Sr3Si5 (P-62m)

The starting structure is a guess, made by putting other elements into another crystal's structure, and relaxing or resizing it with learned potentials.

We optimised the atoms and lattice with plane-wave r2SCAN in our DFT code, keeping the symmetry. For comparison we relaxed it with the hybrid HSE06 (our DFT code).

Computing times, on virtual CPUs of a shared AMD EPYC server
Method | k-points | One run
r2SCAN (our DFT code) | 6×6×8 | 52 s on 1 CPU
mBEEF (VASP) | 6×6×8 | not given
r2SCAN+D3(BJ) (GPAW) | 6×6×8 | not given
HSE06 (our DFT code) | 5×5×7 | 43 s on 4 CPUs
One run is the wall time to compute the 8-atom cell from scratch, at fixed geometry with those k-points, plus any analysis of its bands, orbitals and charges, which differs between methods.

The resistivity is only the part that phonons cause in a perfect, ordered crystal, by the Boltzmann equation with harmonic phonons and no thermal expansion. ABINIT's is scaled to our DFT code's PBEsol plasma energy. In tests, half of 74 compounds measured 1.1 to 2 times r2SCAN's value, or 1.2 to 2.1 times PBEsol's, in part from their defects. A quarter measured more, carbides often several times as much, and a few about a third less than was computed. The mean over directions is the inverse of the mean conductivity, and is near a polycrystal's value. HSE06 tends to make a metal's bands too wide and its moments too large, so a GGA is often nearer to measurement.

The crystal is hexagonal (P-62m). Its primitive cell in JSON:
{"lattice_angstrom": [[7.1921, 0.0, 0.0], [-3.5961, 6.2286, 0.0], [0.0, 0.0, 4.5475]], "species": ["Si", "Si", "Si", "Si", "Si", "Sr", "Sr", "Sr"], "fractional": [[0.3333, 0.6667, 0.5], [0.6667, 0.3333, 0.5], [0.6596, 0.0, 0.5], [0.3404, 0.3404, 0.5], [0.0, 0.6596, 0.5], [0.3284, 0.0, 0.0], [0.6716, 0.6716, 0.0], [0.0, 0.3284, 0.0]]}

At 0 K, r2SCAN finds no imaginary vibration in a supercell of 96 atoms.

Formation energy (eV/atom): r2SCAN gives −0.445, HSE06 gives −0.367
Volume per atom (Å³): r2SCAN gives 25.46, HSE06 gives 25.34
Resistivity from phonons at 300 K (mean over directions), in μΩ cm: r2SCAN gives 84
Bulk modulus (GPa): HSE06 gives 48

It has no band gap in r2SCAN, and the states at the Fermi level are mainly Si p and Sr d. It has none in HSE06 either.